Trigonal BaAl2Zr2O8 from first principles

This crystal was built from BaAl2Ti2O8 (P-3; itself a constructed crystal) by replacing Ti by Zr.

How was it computed?
VASP relaxed the cell in r2SCAN, with PBE PAW potentials (O, Al, Zr_sv, Ba_sv_GW), a 520 eV cutoff, Gaussian smearing of 0.02 eV. That geometry also served for G0W0@PBEsol (VASP). A copy was also relaxed with PBEsol (VASP).

Computing times, on virtual CPUs of a shared Intel Xeon server
Method | k-points | One run
r2SCAN (VASP) | 5×5×3 | 4.9 min on 1 CPU
PBEsol (VASP) | 5×5×3 | 3.1 min on 1 CPU
LAK (VASP) | 5×5×3 | 5 min on 2 CPUs
HSE06 (VASP) | 3×3×2 | 6.4 min on 8 CPUs
HSEsol (VASP) | 3×3×2 | 6.5 min on 8 CPUs
G0W0@PBEsol (VASP) | 3×3×2 | 18 min on 16 CPUs
evGW0@PBEsol (VASP) | 3×3×2 | 22 min on 16 CPUs
G0W0+BSE (VASP) | 4×4×3 | 14 min on 16 CPUs
One run is the wall time to compute the 13-atom cell from scratch, at fixed geometry with those k-points, plus any analysis of its bands, orbitals and charges, which differs between methods. Semilocal runs correct the energies, forces and stresses of HSE06 (VASP) and HSEsol (VASP) for a coarse k-mesh, and a single run's time leaves them out. The time of a method with +BSE in its name includes its semilocal bands and screening, but not the run whose gap it borrows.

The G0W0@PBEsol gap is rough, as its basis and k-mesh aren't fully converged.

Where are the atoms?
data_BaAl2Zr2O8
_symmetry_space_group_name_H-M 'P-3'
_symmetry_Int_Tables_number 147
_cell_length_a 5.693
_cell_length_b 5.693
_cell_length_c 8.222
_cell_angle_alpha 90
_cell_angle_beta 90
_cell_angle_gamma 120
loop_
_atom_site_label
_atom_site_fract_x
_atom_site_fract_y
_atom_site_fract_z
O1 0.3333 0.6667 0.4767
O2 0.0172 0.4037 0.1962
Al1 0.3333 0.6667 0.2656
Zr1 0.6667 0.3333 0.2899
Ba1 0 0 0

What does the calculation predict?
Band gap (eV): r2SCAN gives 4.76, G0W0@PBEsol gives 6.04, PBEsol gives 4.28
Formation energy (eV/atom): r2SCAN gives −3.392, PBEsol gives −3.152
Volume per atom (Å³): r2SCAN gives 17.75, PBEsol gives 17.56
Mean static permittivity: PBEsol gives 7.6

In r2SCAN the gap is indirect; the valence edge is mainly O p; the conduction edge is mainly O s and Zr s. The self-consistent evGW0@PBEsol in the program VASP gives a band gap of 6.31 eV. TASK in the program GPAW has no result, as it didn't converge within the allowed steps. Excitons were added by the Bethe-Salpeter equation (G0W0+BSE, in VASP), on PBEsol bands moved rigidly to the gap of G0W0@PBEsol. In tests, such excitons' binding energies lay up to 35% above those of published calculations. The ions are held still. In a polar crystal their screening weakens the real binding, at times severalfold if it is well under 1 eV. The equation's k-mesh and limited bands can put its refractive index 5% off, or 10% near the absorption edge. Too narrow a borrowed gap puts the excitons too low by as much, and an index too high. In G0W0+BSE, the lowest direct exciton's binding energy is 0.97 eV and the mean refractive index at 589 nm is 1.79. The binding energy counts from the smallest direct gap, and that exciton is dark or weak.

What is known of its stability?
At 0 K, PBEsol finds no imaginary vibration at the zone centre.